Relaxed structures: R-3m CaCN2(01-12) on P42/mnm TiO2(110)

3 cells of CaCN2(01-12) on 3 of TiO2(110), with [20-2-1] along [1-10]; the film is strained by +0.7% and −3.4% in the plane and +2.0% along its normal. The learned potential PET-MAD placed the film on the substrate, for up to three pairs of terminations. DFT then relaxed up to 6 Å on each side of the interface, with the rest of the substrate held and the rest of the film rigid, and the same atoms of each slab alone.

The strained slab of R-3m CaCN2(01-12) alone (21 C, 21 Ca and 42 N atoms), relaxed in r2SCAN+rVV10:
84
Lattice="0 6.4877 0 -8.8722 0 0 0 0 32" pbc="T T F"
N -5.727 0.067 6.672
N -8.684 2.229 6.672
N -2.769 4.392 6.672
C -5.134 1.027 7.13
C -8.091 3.189 7.13
C -2.176 5.352 7.13
Ca -8.049 0.004 7.173
Ca -2.135 2.166 7.173
Ca -5.092 4.329 7.173
N -4.53 2.004 7.593
N -7.488 4.167 7.593
N -1.573 6.329 7.593
N -7.875 0.237 9.548
N -1.96 2.4 9.548
N -4.918 4.562 9.548
Ca -1.389 0.091 10.049
Ca -4.346 2.254 10.049
Ca -7.304 4.416 10.049
C -7.3 1.178 10.085
C -1.385 3.341 10.085
C -4.343 5.503 10.085
N -6.724 2.119 10.62
N -0.81 4.282 10.62
N -3.767 6.444 10.619
N -1.127 0.423 12.48
N -4.085 2.585 12.48
N -7.042 4.748 12.48
Ca -3.53 0.292 13.024
C -0.574 1.374 13.024
Ca -6.488 2.454 13.024
C -3.531 3.536 13.024
Ca -0.573 4.617 13.024
C -6.489 5.699 13.024
N -5.935 0.162 13.569
N -0.021 2.325 13.569
N -2.978 4.487 13.569
N -3.293 0.499 15.457
N -6.25 2.661 15.457
N -0.336 4.824 15.457
Ca -5.696 0.368 16.001
C -2.74 1.45 16.001
Ca -8.654 2.53 16.001
C -5.697 3.613 16.001
Ca -2.739 4.693 16.001
C -8.655 5.775 16.001
N -8.101 0.238 16.546
N -2.187 2.401 16.546
N -5.144 4.563 16.546
N -5.459 0.575 18.434
N -8.416 2.738 18.434
N -2.502 4.9 18.434
Ca -7.862 0.444 18.978
C -4.906 1.526 18.978
Ca -1.947 2.607 18.978
C -7.863 3.689 18.978
Ca -4.905 4.769 18.978
C -1.948 5.852 18.978
N -1.395 0.315 19.523
N -4.353 2.477 19.523
N -7.31 4.64 19.523
N -7.631 0.786 21.388
N -1.716 2.948 21.388
N -4.674 5.111 21.388
C -7.055 1.722 21.924
C -1.14 3.885 21.924
C -4.098 6.048 21.924
Ca -1.135 0.646 21.961
Ca -4.093 2.809 21.961
Ca -7.05 4.971 21.961
N -3.522 0.496 22.462
N -6.479 2.659 22.462
N -0.564 4.821 22.462
N -0.947 0.91 24.435
N -3.904 3.073 24.435
N -6.862 5.235 24.435
Ca -3.343 0.744 24.84
Ca -6.301 2.906 24.84
Ca -0.386 5.069 24.84
C -0.345 1.882 24.912
C -3.302 4.045 24.912
C -6.26 6.207 24.912
N -5.668 0.676 25.372
N -8.626 2.839 25.372
N -2.711 5.002 25.372
